Relaxed point defects in Li3Ga4AsTe6 (R3)

Each is one defect in a periodic cell, named by the atoms that it adds and removes. Nearby atoms may have rearranged, and its site needn't be the most stable one. Unless it was free, the lattice is the bulk crystal's, which may come from another functional.

One Te vacancy (As4Ga16Li12Te23, charge +2), relaxed in r2SCAN:
55
Lattice="-5.6811 -9.84 0 5.6811 -9.84 0 0 -6.56 14.2324" pbc="T T T"
Li 0.807 -4.32 0.071
Ga 0.088 -19.57 0.34
Te -0.786 -15.479 2.488
Te 2.422 -12.723 2.495
Te 1.499 -8.303 2.68
Te -2.269 -7.342 2.688
As -0.154 -19.623 2.819
Te 0.689 -4.27 2.767
Ga -1.729 -17.753 3.463
Li 1.735 -15.13 3.473
Ga 4.798 -12.139 3.524
Li 0.913 -10.766 3.55
Li -2.49 -13.802 3.658
Ga -3.787 -8.952 3.911
Ga -0.016 -6.547 3.929
Te -1.735 -17.776 6.087
Te 4.773 -12.171 6.133
Te 1.559 -14.912 6.204
Te 0.638 -10.821 6.205
Te -2.383 -13.612 6.303
Te -3.319 -9.322 6.362
As -0.046 -6.526 6.377
Ga 4.019 -14.532 7.017
Ga -3.319 -15.927 7.08
Li -4.125 -11.777 7.108
Li 3.118 -10.29 7.133
Ga -0.784 -8.808 7.092
Li 0.657 -17.226 7.191
Ga 0 -13.12 7.343
Te 4.036 -14.478 9.636
Te -3.184 -15.976 9.709
Te -0.721 -8.944 9.715
Te -2.352 -20.101 9.843
Te 0.868 -17.402 9.849
As 0.046 -13.106 9.813
Te -4.029 -11.714 9.791
Ga -0.718 -15.407 10.472
Ga 2.434 -12.613 10.535
Ga -1.552 -11.296 10.528
Li -4.862 -14.099 10.642
Li 3.353 -16.86 10.706
Ga 0.082 -19.733 10.809
Li 1.676 -8.434 10.956
Te -0.729 -15.461 13.141
Te 2.467 -12.636 13.172
Te -1.583 -11.263 13.177
As 0.134 -19.762 13.314
Te 0.806 -23.947 13.354
Te 3.462 -16.892 13.418
Ga -1.42 -17.891 13.533
Te -3.94 -18.241 13.79
Ga -0.803 -21.999 14.077
Ga 2.523 -19.224 14.096
Li 1.739 -15 14.2
Li -2.421 -13.613 14.205

One Te vacancy (As4Ga16Li12Te23, charge -2), relaxed in r2SCAN:
55
Lattice="-5.6811 -9.84 0 5.6811 -9.84 0 0 -6.56 14.2324" pbc="T T T"
Li -2.335 -7.044 0.038
Li 0.885 -4.119 0.012
Ga 0.042 -19.722 0.404
Ga -1.219 -11.103 0.635
Te -0.953 -15.385 2.527
Te 2.322 -12.732 2.512
Te 1.51 -8.376 2.692
Te -2.338 -7.413 2.733
Te 0.662 -4.226 2.744
As -0.031 -19.655 2.865
Li 0.289 -10.852 3.116
Ga -1.674 -17.83 3.421
Li 1.647 -15.235 3.446
Ga 4.726 -12.072 3.436
Li -2.509 -13.207 3.455
Ga -3.026 -10.101 3.491
Ga -0.098 -6.572 3.776
Te 0.613 -10.828 6.012
Te -1.729 -17.759 6.085
Te 4.808 -12.193 6.103
Te 1.56 -14.909 6.223
Te -2.403 -13.588 6.227
Te -3.302 -9.28 6.205
As -0.054 -6.559 6.287
Ga -3.348 -15.912 7.02
Ga 4.056 -14.55 6.991
Ga -0.877 -8.86 7.013
Li 3.095 -10.318 7.059
Li 0.714 -17.279 7.15
Li -4.06 -11.648 7.152
Ga -0.016 -13.072 7.293
Te 4.031 -14.49 9.639
Te -3.198 -15.906 9.667
Te -0.65 -8.976 9.663
Te -2.336 -20.12 9.811
Te 0.812 -17.404 9.836
As 0.024 -13.106 9.79
Te -4.053 -11.678 9.859
Ga 2.405 -12.607 10.55
Ga -0.733 -15.402 10.601
Ga -1.549 -11.286 10.561
Li 3.346 -16.93 10.682
Li -4.876 -14.074 10.761
Ga 0.053 -19.694 10.955
Li 1.77 -8.381 10.992
Te -0.716 -15.447 13.194
Te 2.509 -12.592 13.18
Te -1.545 -11.226 13.2
As 0.022 -19.643 13.416
Te 3.406 -16.924 13.413
Te 0.793 -23.984 13.479
Te -3.805 -18.089 13.764
Ga -0.712 -21.928 14.1
Ga 2.405 -19.272 14.085
Li 1.725 -14.951 14.185

One Te vacancy (As4Ga16Li12Te23, charge +1, atomic moments summing to 0.6 μB), relaxed in r2SCAN:
55
Lattice="-5.6811 -9.84 0 5.6811 -9.84 0 0 -6.56 14.2324" pbc="T T T"
Li 0.844 -4.282 0.031
Ga 0.027 -19.63 0.314
Te -0.782 -15.497 2.491
Te 2.442 -12.733 2.498
Te 1.511 -8.304 2.7
Te -2.257 -7.358 2.687
Te 0.684 -4.277 2.748
As -0.175 -19.62 2.819
Ga -1.72 -17.751 3.5
Li 1.742 -15.14 3.472
Ga 4.803 -12.137 3.524
Li 0.869 -10.788 3.484
Li -2.489 -13.804 3.631
Ga -3.81 -8.943 3.906
Ga -0.006 -6.542 3.934
Te -1.734 -17.777 6.129
Te 4.788 -12.185 6.139
Te 1.569 -14.92 6.211
Te 0.632 -10.808 6.162
Te -2.381 -13.62 6.293
Te -3.334 -9.301 6.369
As -0.039 -6.528 6.385
Ga 4.028 -14.54 7.038
Ga -3.317 -15.927 7.124
Li -4.106 -11.767 7.115
Li 3.116 -10.312 7.131
Ga -0.787 -8.807 7.102
Li 0.653 -17.213 7.253
Ga 0.008 -13.105 7.321
Te -3.175 -15.97 9.744
Te 4.044 -14.499 9.655
Te -0.679 -8.937 9.724
Te -2.313 -20.134 9.839
As 0.067 -13.087 9.781
Te -3.99 -11.704 9.785
Te 0.828 -17.403 9.908
Ga -0.707 -15.344 10.537
Ga 2.442 -12.618 10.542
Ga -1.521 -11.296 10.537
Li 3.335 -16.888 10.707
Li -4.853 -14.076 10.659
Ga 0.11 -19.774 10.902
Li 1.735 -8.461 11.047
Ga -1.506 -17.852 12.974
Te -0.755 -15.354 13.156
Te 2.484 -12.647 13.18
Te -1.545 -11.282 13.178
Te 0.782 -23.989 13.368
As 0.121 -19.746 13.378
Te 3.384 -16.896 13.424
Te -3.952 -18.211 13.899
Ga -0.768 -21.996 14.055
Ga 2.506 -19.272 14.073
Li 1.697 -14.989 14.206
Li -2.466 -13.586 14.205

One Te vacancy (As4Ga16Li12Te23, charge -1, atomic moments summing to 0.6 μB), relaxed in r2SCAN:
55
Lattice="-5.6811 -9.84 0 5.6811 -9.84 0 0 -6.56 14.2324" pbc="T T T"
Li -2.359 -7.013 0.018
Li 0.853 -4.172 0.024
Ga 0.014 -19.703 0.363
Ga -1.435 -11.161 0.414
Te 2.356 -12.691 2.537
Te -0.92 -15.416 2.551
Te 1.551 -8.38 2.726
Te -2.302 -7.246 2.711
Te 0.719 -4.21 2.741
As 0.027 -19.666 2.823
Li 0.305 -10.836 3.167
Ga -2.985 -9.852 3.345
Ga -1.622 -17.842 3.467
Li 1.641 -15.155 3.502
Li -2.467 -13.302 3.514
Ga 4.784 -12.078 3.456
Ga -0.023 -6.547 3.803
Te 0.646 -10.878 6.04
Te -1.698 -17.783 6.12
Te 4.828 -12.213 6.11
Te -3.244 -9.345 6.073
Te 1.572 -14.952 6.256
Te -2.394 -13.601 6.257
As -0.029 -6.568 6.299
Ga -3.324 -15.926 7.041
Ga 4.065 -14.567 7.004
Ga -0.84 -8.888 6.974
Li 3.116 -10.344 7.065
Li 0.764 -17.356 7.153
Li -4.058 -11.659 7.163
Ga -0.008 -13.116 7.325
Te 4.028 -14.492 9.65
Te -0.701 -8.976 9.623
Te -3.21 -15.894 9.688
Te -2.347 -20.129 9.815
As 0.011 -13.109 9.827
Te 0.798 -17.398 9.861
Te -4.083 -11.646 9.878
Ga -0.755 -15.408 10.621
Ga 2.402 -12.616 10.562
Ga -1.571 -11.278 10.562
Li 3.335 -16.92 10.676
Li -4.892 -14.053 10.754
Li 1.716 -8.389 10.869
Ga 0.013 -19.665 10.98
Te 2.496 -12.604 13.194
Te -1.579 -11.208 13.201
Te -0.739 -15.452 13.25
Te 3.378 -16.908 13.403
Te 0.787 -23.971 13.469
As 0.006 -19.648 13.466
Te -3.925 -18.136 13.631
Ga -0.743 -21.946 14.133
Ga 2.405 -19.245 14.122
Li 1.722 -14.948 14.228

One As vacancy (As3Ga16Li12Te24, charge +3), relaxed in r2SCAN:
55
Lattice="-5.6811 -9.84 0 5.6811 -9.84 0 0 -6.56 14.2324" pbc="T T T"
Li -2.269 -7.111 0.044
Li 1.661 -8.288 0.091
Li 0.689 -4.266 0.058
Te -1.614 -11.255 2.449
Te -0.829 -15.4 2.492
Te 2.424 -12.656 2.475
Te -2.349 -6.884 2.746
Te 1.466 -8.405 2.796
Te 0.882 -4.375 2.752
Ga -2.13 -17.169 3.747
Li 1.534 -14.943 3.705
Li -2.378 -13.496 3.714
Ga 4.618 -12.911 3.7
Li 0.806 -10.879 3.695
Ga -2.49 -9.23 3.685
Ga -0.018 -6.553 3.962
Te -3.151 -9.333 6.137
Te -1.72 -17.697 6.2
Te 4.866 -12.318 6.155
Te 0.731 -10.859 6.345
Te 1.599 -14.895 6.356
Te -2.341 -13.616 6.355
As -0.016 -6.561 6.427
Li 0.799 -17.305 7.035
Li -4.005 -11.696 7.04
Li 3.24 -10.347 6.988
Ga -3.356 -15.851 7.21
Ga 4.055 -14.634 7.195
Ga -0.726 -8.859 7.166
Ga 0.004 -13.128 7.456
Te 0.689 -17.42 9.727
Te -4.049 -11.592 9.729
Te 3.393 -10.422 9.686
Te -3.286 -15.886 9.808
Te 4.052 -14.568 9.798
Te -0.771 -8.917 9.767
As 0 -13.133 9.896
Ga -0.796 -15.422 10.526
Ga 2.4 -12.672 10.534
Ga -1.58 -11.29 10.521
Li 3.128 -16.94 10.63
Li 1.771 -8.533 10.579
Li -4.854 -13.903 10.715
Ga 0.012 -19.7 10.846
Te -0.71 -15.516 13.169
Te 2.409 -12.576 13.176
Te -1.678 -11.284 13.169
As -0.007 -19.708 13.346
Te -4.029 -18.365 13.313
Te 0.852 -23.88 13.443
Te 3.174 -16.862 13.362
Ga 0.004 -6.597 13.565
Ga -0.878 -21.961 14.04
Ga 2.4 -19.295 14.025
Ga -1.526 -17.811 13.995

One As vacancy (As3Ga16Li12Te24, charge -3), relaxed in r2SCAN:
55
Lattice="-5.6811 -9.84 0 5.6811 -9.84 0 0 -6.56 14.2324" pbc="T T T"
Te 2.391 -12.774 2.441
Te -0.942 -15.266 2.543
Te -1.465 -11.153 2.453
Te 1.605 -8.332 2.645
Te -2.3 -6.983 2.625
Te 0.8 -4.287 2.601
Ga 0.019 -19.594 2.783
Ga 4.867 -12.097 3.138
Ga -3.241 -9.361 3.215
Ga -1.554 -17.73 3.268
Li 1.574 -15.056 3.512
Li 0.958 -10.777 3.514
Li -2.507 -13.367 3.573
Ga 0.041 -6.531 3.717
Te 4.89 -12.256 5.915
Te -1.683 -17.728 6.004
Te -3.183 -9.32 5.956
As 0.003 -6.554 6.248
Te 1.605 -14.934 6.256
Te -2.384 -13.571 6.3
Te 0.787 -10.837 6.257
Li 0.783 -17.37 7.05
Ga -3.299 -15.93 7.036
Ga 4.126 -14.53 6.977
Li 3.349 -10.328 7.03
Ga -0.802 -8.845 6.994
Li -4.087 -11.611 7.086
Ga 0.015 -13.126 7.351
Te 4.051 -14.523 9.64
Te -0.822 -8.957 9.648
Te -3.259 -15.936 9.684
Te 0.767 -17.451 9.761
As -0.001 -13.151 9.826
Te -4.132 -11.735 9.809
Te 3.312 -10.333 9.755
Ga -0.79 -15.463 10.556
Ga 2.408 -12.666 10.573
Ga -1.62 -11.323 10.555
Li 3.221 -16.9 10.82
Ga -0.008 -19.729 10.911
Li 1.649 -8.472 10.88
Li -4.9 -14.111 11.045
Te -0.772 -15.545 13.166
Te 2.431 -12.65 13.185
Te -1.676 -11.318 13.171
As -0.028 -19.705 13.365
Te -4.168 -18.006 13.546
Te 3.535 -17.02 13.469
Te 0.565 -24.129 13.744
Ga 2.362 -19.19 14.007
Ga -1.679 -17.933 14.021
Ga -0.741 -21.979 14.113
Li 1.771 -15.131 14.106
Li -2.545 -13.698 14.101
Li 0.809 -10.671 14.063

One As vacancy (As3Ga16Li12Te24, charge +1), relaxed in r2SCAN:
55
Lattice="-5.6811 -9.84 0 5.6811 -9.84 0 0 -6.56 14.2324" pbc="T T T"
Ga 5.48 -10.456 0.817
Te 2.464 -12.808 2.443
Te -1.507 -11.293 2.501
Te 0.846 -4.298 2.52
Te -0.826 -15.281 2.581
Te -2.285 -6.936 2.613
Te 1.549 -8.3 2.756
Ga 4.946 -12.062 2.912
Li 0.988 -10.852 3.609
Ga -2.457 -9.243 3.629
Li 1.631 -15.055 3.662
Li -2.535 -13.472 3.688
Ga -2.063 -17.113 3.783
Ga 0.004 -6.389 3.833
Te 4.947 -12.1 5.686
Te -3.135 -9.268 6.096
Te -1.71 -17.624 6.258
Te 1.605 -14.817 6.297
Te 0.785 -10.778 6.315
As -0.015 -6.438 6.322
Te -2.385 -13.498 6.352
Ga 4.122 -14.353 6.892
Li 3.352 -10.368 7.032
Li 0.849 -17.225 7.12
Li -4.13 -11.604 7.1
Ga -0.708 -8.766 7.109
Ga -3.373 -15.755 7.189
Ga 0.001 -13.054 7.411
Te 4.098 -14.385 9.551
Te -0.843 -8.932 9.716
Te 0.798 -17.446 9.827
Te -3.273 -15.85 9.796
Te -4.139 -11.755 9.821
Te 3.301 -10.291 9.766
As -0.001 -13.136 9.868
Ga 2.405 -12.63 10.517
Ga -1.643 -11.33 10.538
Ga -0.763 -15.46 10.561
Li 3.294 -16.763 10.682
Li 1.625 -8.421 10.714
Ga -0.012 -19.753 10.873
Li -4.95 -14.084 11.082
Te 2.421 -12.772 13.144
Te -0.756 -15.623 13.207
Te -1.742 -11.403 13.165
As -0.064 -19.851 13.358
Te -4.107 -18.272 13.439
Te 3.352 -17.112 13.42
Te 0.563 -24.33 13.876
Ga -1.593 -17.965 14.03
Li 0.75 -10.899 14.037
Ga -0.862 -22.137 14.129
Ga 2.293 -19.383 14.053
Li -2.53 -13.811 14.095
Li 1.726 -15.132 14.216

One As vacancy (As3Ga16Li12Te24, charge -1), relaxed in r2SCAN:
55
Lattice="-5.6811 -9.84 0 5.6811 -9.84 0 0 -6.56 14.2324" pbc="T T T"
Ga 2.524 -12.61 0.022
Li 1.814 -8.473 0.055
Li 0.907 -4.142 0.131
Ga -4.991 -9.734 0.773
Te -1.633 -11.399 2.453
Te -2.293 -6.985 2.505
Te -0.764 -16.045 2.577
Te 2.185 -12.69 2.64
Te 1.432 -8.202 2.746
Te 0.508 -3.863 2.841
Ga -3.329 -9.406 2.89
Li -2.446 -13.913 3.389
Li 0.642 -10.637 3.534
Ga 3.926 -8.712 3.529
Li 1.583 -15.169 3.608
Ga 4.415 -11.602 3.639
Ga -0.097 -6.296 3.809
Te -3.375 -9.338 5.676
Te -1.734 -17.83 6.137
Te -2.399 -13.612 6.175
Te 1.521 -14.965 6.334
Te 4.686 -12.101 6.269
Te 0.667 -10.814 6.253
As -0.111 -6.49 6.288
Ga -0.979 -8.829 6.831
Ga -3.344 -15.928 6.972
Li -4.08 -11.626 6.98
Li 0.757 -17.447 7.131
Ga 3.994 -14.509 7.071
Li 3.079 -10.233 7.328
Ga -0.061 -13.116 7.362
Te -0.917 -8.897 9.524
Te -3.18 -15.907 9.615
Te 3.984 -14.495 9.72
Te -4.077 -11.664 9.754
Te 0.882 -17.429 9.882
As -0.002 -13.104 9.863
Te -2.379 -20.102 9.992
Ga -1.598 -11.249 10.534
Ga -0.728 -15.447 10.566
Li -4.873 -14.069 10.625
Ga 2.393 -12.614 10.662
Li 1.529 -8.339 10.68
Ga 0.074 -19.72 10.959
Li 3.352 -16.862 11.034
Te -0.639 -15.576 13.198
Te -1.512 -11.14 13.169
Te 0.912 -24.024 13.318
Te 2.544 -12.637 13.3
As 0.167 -19.775 13.434
Te -3.935 -18.171 13.4
Te 3.736 -16.873 13.841
Li -2.254 -13.564 14.038
Ga -1.43 -17.969 14.061
Ga -0.628 -22.11 14.194

One As vacancy (As3Ga16Li12Te24, charge +2, atomic moments summing to 0.5 μB), relaxed in r2SCAN:
55
Lattice="-5.6811 -9.84 0 5.6811 -9.84 0 0 -6.56 14.2324" pbc="T T T"
Li 1.64 -8.286 0.139
Li -2.313 -7.097 0.078
Li 0.697 -4.251 0.056
Te -0.915 -15.409 2.509
Te 2.395 -12.61 2.496
Te -1.724 -11.267 2.471
Te 0.861 -4.354 2.75
Te 1.437 -8.415 2.815
Te -2.376 -6.825 2.769
Ga -1.737 -17.76 3.461
Li 1.444 -14.904 3.678
Li -2.413 -13.55 3.742
Ga 4.61 -12.877 3.698
Li 0.699 -10.847 3.679
Ga -2.515 -9.179 3.669
Ga 0.02 -6.561 3.941
Te -1.703 -17.722 6.104
Te -3.131 -9.307 6.142
Te 4.852 -12.313 6.168
Te 0.77 -10.859 6.348
Te 1.594 -14.914 6.353
Te -2.334 -13.604 6.378
As 0.009 -6.553 6.411
Li -4.005 -11.677 7.032
Li 3.277 -10.292 7.025
Li 0.747 -17.324 7.053
Ga -3.286 -15.911 7.142
Ga -0.697 -8.849 7.148
Ga 4.06 -14.65 7.177
Ga 0.019 -13.124 7.455
Te -4.049 -11.564 9.734
Te 3.397 -10.43 9.719
Te 0.691 -17.402 9.752
Te -3.279 -15.882 9.77
Te 4.041 -14.574 9.79
Te -0.75 -8.92 9.76
As 0.004 -13.128 9.906
Ga -0.813 -15.411 10.547
Ga -1.575 -11.282 10.535
Li 3.145 -16.955 10.632
Ga 2.401 -12.679 10.579
Li 1.785 -8.514 10.581
Li -4.861 -13.906 10.663
Ga 0.012 -19.678 10.876
Te -0.731 -15.488 13.194
Te 2.431 -12.577 13.212
Te -1.686 -11.266 13.19
Te -4.042 -18.334 13.31
Te 0.843 -23.844 13.394
As -0.01 -19.679 13.369
Te 3.17 -16.837 13.356
Ga 0.001 -6.558 13.581
Ga 2.395 -19.262 14.05
Ga -1.539 -17.791 14.029
Ga -0.859 -21.923 14.129

One As vacancy (As3Ga16Li12Te24, charge -2, atomic moments summing to 0.6 μB), loosely relaxed in r2SCAN:
55
Lattice="-5.6811 -9.84 0 5.6811 -9.84 0 0 -6.56 14.2324" pbc="T T T"
Te -1.487 -11.159 2.437
Te -0.916 -15.341 2.495
Te 2.394 -12.755 2.459
Te 1.586 -8.336 2.629
Te -2.311 -6.993 2.648
Te 0.798 -4.287 2.658
Ga 0.008 -19.647 2.9
Ga -3.254 -9.37 3.245
Ga -1.585 -17.774 3.285
Ga 4.851 -12.131 3.259
Li 1.571 -15.054 3.527
Li 0.929 -10.772 3.523
Li -2.459 -13.407 3.552
Ga 0.03 -6.548 3.749
Te -1.689 -17.734 6.002
Te 4.87 -12.272 5.983
Te -3.179 -9.326 5.968
Te 1.594 -14.942 6.259
Te -2.37 -13.588 6.268
Te 0.785 -10.844 6.253
As 0 -6.564 6.261
Li 0.777 -17.381 7.045
Ga -3.299 -15.929 7.022
Ga 4.105 -14.561 7.002
Li 3.326 -10.317 7.04
Ga -0.795 -8.855 6.995
Li -4.063 -11.632 7.056
Ga 0.013 -13.127 7.351
Te -0.819 -8.942 9.646
Te -3.26 -15.922 9.663
Te 4.03 -14.537 9.658
Te 0.764 -17.444 9.759
As -0.01 -13.142 9.83
Te -4.121 -11.701 9.775
Te 3.31 -10.334 9.761
Ga -0.795 -15.457 10.538
Ga -1.621 -11.301 10.534
Ga 2.4 -12.662 10.563
Li 3.217 -16.903 10.824
Li 1.646 -8.444 10.812
Ga -0.006 -19.718 10.901
Li -4.892 -14.074 10.894
Te -0.781 -15.551 13.16
Te 2.427 -12.64 13.194
Te -1.684 -11.219 13.164
As -0.03 -19.717 13.371
Te -4.189 -18.014 13.485
Te 3.582 -16.963 13.474
Te 0.707 -24.099 13.561
Ga 2.346 -19.117 14.039
Ga -1.684 -17.927 14.021
Ga -0.757 -22.032 14.084
Li 1.746 -15.123 14.109
Li -2.432 -13.65 14.152
Li 0.783 -10.693 14.163

One Li vacancy (As4Ga16Li11Te24, charge -1), loosely relaxed in r2SCAN:
55
Lattice="-5.6811 -9.84 0 5.6811 -9.84 0 0 -6.56 14.2324" pbc="T T T"
Ga -0.046 -19.711 0.244
Te -0.784 -15.507 2.527
Te -1.653 -11.219 2.539
Te 1.578 -8.277 2.526
Te 2.429 -12.627 2.579
As -0.017 -19.685 2.744
Te -2.347 -7.043 2.717
Te 0.748 -4.283 2.733
Ga -1.649 -17.848 3.391
Ga -3.299 -9.367 3.448
Li -2.415 -13.615 3.547
Ga 4.879 -12.136 3.458
Li 0.814 -10.653 3.53
Li 1.652 -14.985 3.579
Ga 0.04 -6.608 3.817
Te -1.704 -17.801 6.052
Te 4.872 -12.233 6.11
Te -3.239 -9.344 6.096
Te 1.576 -14.929 6.297
Te -2.354 -13.605 6.277
Te 0.752 -10.835 6.286
As -0.007 -6.571 6.311
Ga -3.291 -15.934 7.036
Ga 4.082 -14.577 7.027
Ga -0.806 -8.853 7.038
Li 0.74 -17.346 7.118
Li -4.033 -11.691 7.147
Li 3.258 -10.336 7.155
Ga 0.002 -13.118 7.409
Te -3.22 -15.912 9.673
Te 4.013 -14.517 9.664
Te -0.829 -8.929 9.682
Te 0.774 -17.408 9.826
As -0.005 -13.118 9.895
Te -4.097 -11.651 9.864
Te 3.329 -10.327 9.87
Ga -0.782 -15.428 10.63
Ga -1.599 -11.281 10.604
Li -4.907 -14.064 10.723
Ga 2.402 -12.649 10.652
Li 1.64 -8.414 10.702
Li 3.245 -16.877 10.825
Ga 0.014 -19.667 10.967
Te -0.63 -15.521 13.245
Te -1.65 -11.172 13.242
Te 2.474 -12.83 13.251
Te 0.82 -23.988 13.427
As -0.014 -19.681 13.443
Te -4.101 -18.227 13.406
Te 3.199 -16.758 13.55
Ga -0.801 -22.005 14.106
Ga -1.596 -17.796 14.111
Ga 2.391 -19.148 14.161
Li -2.321 -13.645 14.22
Li 0.878 -10.861 14.227

One Ga vacancy (As4Ga15Li12Te24, charge -3), loosely relaxed in r2SCAN:
55
Lattice="-5.6811 -9.84 0 5.6811 -9.84 0 0 -6.56 14.2324" pbc="T T T"
As -0.017 -19.678 2.544
Te -0.824 -15.481 2.542
Te 2.45 -12.649 2.528
Te -1.649 -11.21 2.527
Te 1.615 -8.359 2.711
Te -2.373 -7.065 2.693
Te 0.741 -4.267 2.699
Ga -1.509 -17.896 3.412
Ga 4.898 -12.035 3.402
Ga -3.399 -9.41 3.41
Li -2.429 -13.589 3.546
Li 0.795 -10.779 3.547
Li 1.638 -14.977 3.552
Ga -0.005 -6.564 3.773
Te -1.675 -17.779 6.099
Te 4.886 -12.251 6.087
Te -3.22 -9.335 6.094
Te 1.591 -14.936 6.305
Te -2.371 -13.604 6.3
Te 0.77 -10.848 6.299
As -0.01 -6.568 6.301
Li 0.765 -17.355 7.143
Ga -3.296 -15.947 7.072
Ga 4.099 -14.561 7.056
Li -4.043 -11.663 7.14
Li 3.299 -10.341 7.125
Ga -0.803 -8.859 7.053
Ga 0.001 -13.132 7.407
Te -3.261 -15.92 9.715
Te 4.048 -14.523 9.703
Te -0.789 -8.935 9.697
Te 0.736 -17.406 9.839
Te -4.076 -11.619 9.844
Te 3.34 -10.356 9.831
As -0.006 -13.13 9.885
Ga -0.808 -15.422 10.643
Ga 2.399 -12.668 10.649
Ga -1.583 -11.283 10.638
Li 3.208 -16.904 10.817
Li -4.867 -13.987 10.859
Li 1.69 -8.471 10.851
Ga 0.004 -19.685 10.995
Te -0.759 -15.506 13.252
Te 2.424 -12.615 13.255
Te -1.657 -11.289 13.251
As -0.016 -19.667 13.449
Te 3.56 -16.996 13.44
Te 0.604 -24.069 13.488
Te -4.188 -17.973 13.485
Ga -0.703 -22.001 14.073
Ga 2.401 -19.138 14.063
Ga -1.718 -17.895 14.057
Li -2.576 -13.668 14.14
Li 0.824 -10.608 14.142
Li 1.8 -15.118 14.157

One Ga vacancy (As4Ga15Li12Te24, charge -2, atomic moments summing to 0.6 μB), relaxed in r2SCAN:
55
Lattice="-5.6811 -9.84 0 5.6811 -9.84 0 0 -6.56 14.2324" pbc="T T T"
Li -2.409 -7.089 0.023
As -0.015 -19.684 2.543
Te -0.813 -15.546 2.536
Te 2.458 -12.625 2.532
Te -1.678 -11.204 2.524
Te 1.623 -8.366 2.728
Te -2.378 -7.08 2.749
Te 0.738 -4.257 2.741
Ga 4.906 -12.013 3.44
Ga -1.51 -17.95 3.459
Li 1.642 -14.965 3.545
Li -2.409 -13.607 3.533
Li 0.774 -10.776 3.548
Ga -3.429 -9.417 3.46
Ga 0.002 -6.572 3.798
Te -1.683 -17.774 6.124
Te 4.873 -12.254 6.111
Te -3.21 -9.345 6.122
Te 1.575 -14.939 6.289
Te -2.365 -13.605 6.28
Te 0.772 -10.855 6.288
As -0.011 -6.569 6.311
Ga 4.08 -14.569 7.041
Ga -0.792 -8.865 7.048
Li 0.771 -17.355 7.135
Ga -3.297 -15.935 7.061
Li -4.042 -11.678 7.133
Li 3.284 -10.337 7.132
Ga -0.002 -13.13 7.402
Te -3.256 -15.91 9.698
Te 4.001 -14.541 9.688
Te -0.799 -8.934 9.688
Te 1.585 -21.458 9.837
Te 0.72 -17.425 9.83
Te 3.328 -10.344 9.839
As -0.017 -13.128 9.888
Ga -0.807 -15.425 10.62
Ga 2.389 -12.662 10.627
Ga -1.599 -11.276 10.613
Li -4.905 -14.013 10.715
Li 3.185 -16.915 10.782
Li 1.671 -8.437 10.79
Ga -0.009 -19.689 11.002
Te -0.741 -15.527 13.242
Te -1.667 -11.212 13.241
Te 2.435 -12.62 13.258
Te 0.816 -24.002 13.362
Te -4.216 -17.95 13.438
Te 3.581 -16.965 13.401
As -0.031 -19.7 13.467
Ga -0.73 -22.068 14.106
Ga 2.368 -19.083 14.091
Ga -1.726 -17.883 14.075
Li 1.801 -15.109 14.191
Li 0.806 -10.631 14.23

One interstitial Te atom (As4Ga16Li12Te25, charge -2), loosely relaxed in r2SCAN:
57
Lattice="-5.6811 -9.84 0 5.6811 -9.84 0 0 -6.56 14.2324" pbc="T T T"
Li -2.457 -7.424 0.006
Ga -5.584 -9.935 0.31
Te -0.669 -15.597 2.524
Te 0.905 -4.217 2.489
Te 2.562 -12.627 2.604
Te -1.507 -11.307 2.562
Te 1.748 -8.496 2.552
Te -2.267 -7.134 2.638
As 0.073 -19.753 2.759
Ga -3.197 -9.46 3.412
Ga -1.496 -17.923 3.471
Li -2.313 -13.703 3.539
Ga 0.209 -6.553 3.485
Li 1.799 -15.024 3.577
Ga 5.019 -12.212 3.557
Li 0.896 -10.789 3.739
As 0.097 -6.617 5.894
Te -3.16 -9.483 5.993
Te -1.621 -17.935 6.109
Te 4.887 -12.497 6.135
Te -2.31 -13.74 6.237
Te 1.572 -15.013 6.272
Te 0.803 -10.949 6.474
Ga -0.705 -8.801 6.792
Ga -3.33 -16.068 6.908
Li 0.87 -17.456 7.109
Li -4.011 -11.818 7.066
Ga 4.04 -15.087 7.259
Li 3.399 -10.515 7.342
Ga -0.028 -13.294 7.535
Te -1.367 -7.483 8.904
Te -3.504 -16.109 9.557
Te 3.882 -13.813 9.618
Te 0.936 -17.382 9.839
Te -3.912 -11.627 9.808
Te -2.063 -19.668 10.018
As -0.049 -13.565 9.994
Te 0.269 -10.095 10.169
Ga -1.015 -15.775 10.418
Li -4.957 -14 10.52
Ga 2.157 -11.946 10.629
Ga -1.522 -11.759 10.804
Ga 0.29 -19.677 10.973
Li 2.472 -15.512 11.117
Li 0.274 -7.606 11.143
Te -0.67 -15.639 13.111
Te 3.55 -17.178 13.21
Te 2.488 -12.669 13.207
Te 0.741 -24.09 13.283
Te -3.928 -18.172 13.389
As 0.122 -19.774 13.455
Te -1.708 -11.585 13.465
Li 0.781 -10.743 14.032
Ga -0.735 -22.056 14.105
Li 1.853 -15.182 14.106
Ga 2.489 -19.4 14.216
Ga -1.424 -17.911 14.153
